Relaxed point defects in CdSiCu2Te4 (I-42m)

Each is one defect in a periodic cell, named by the atoms that it adds and removes. Nearby atoms may have rearranged, and its site needn't be the most stable one. Unless it was free, the lattice is the bulk crystal's, which may come from another functional.

One Cu vacancy (Cd8Cu15Si8Te32), relaxed in r2SCAN:
63
Lattice="-12.2924 0 0 0 -12.2924 0 18.4386 18.4386 11.8613" pbc="T T T"
Si -9.209 -9.257 0.018
Si -3.083 -9.181 0.018
Cd -6.145 -6.134 0.004
Si -9.241 -3.078 0.002
Si -3.051 -3.068 0.002
Cd -6.147 -0.012 0.004
Cd -0.053 -6.223 0.063
Cd 0.053 0.077 0.063
Te -7.802 -7.798 1.593
Te -4.468 -4.481 1.599
Te 1.654 -4.509 1.597
Te -7.824 -1.665 1.599
Te -1.654 -1.637 1.597
Te -4.491 1.652 1.593
Te -1.639 -7.925 1.657
Te 1.639 1.779 1.657
Cu -3.035 -6.178 2.916
Cu 3.035 0.032 2.916
Cu 3.041 -6.185 3.015
Cu -6.146 -3.073 2.965
Cu 0 -3.073 2.961
Cu -3.041 0.038 3.015
Cu -6.146 3.073 2.969
Te 4.738 -4.751 4.332
Te -1.421 -4.729 4.337
Te -4.738 -1.395 4.332
Te 1.421 -1.418 4.337
Te -1.294 1.434 4.274
Te 4.71 1.419 4.334
Te -4.71 4.727 4.334
Te 1.294 4.712 4.274
Cd 3.085 -3.074 5.927
Cd 9.207 -3.072 5.927
Si -0.038 -0.01 5.913
Si 6.141 0.022 5.929
Cd -2.996 3.02 5.868
Cd 2.996 3.126 5.868
Si 6.151 6.124 5.929
Si 0.038 6.156 5.913
Te 1.405 1.401 7.505
Te 7.577 1.432 7.511
Te 4.715 4.714 7.511
Te 10.887 4.745 7.505
Te 1.425 7.571 7.535
Te 7.548 7.553 7.531
Te 4.745 10.886 7.531
Te 10.868 10.868 7.535
Cu 6.146 3.073 8.896
Cu 12.292 3.073 8.873
Cu 3.083 6.148 8.902
Cu 9.221 6.137 8.89
Cu 6.146 9.219 8.919
Cu 12.292 9.219 8.896
Cu 3.072 12.302 8.89
Cu 9.21 12.291 8.902
Te 7.788 4.504 10.281
Te 13.959 4.475 10.261
Te 4.474 7.814 10.287
Te 10.644 7.795 10.257
Te 7.818 10.625 10.287
Te 13.941 10.644 10.257
Te 4.505 13.935 10.281
Te 10.626 13.964 10.261
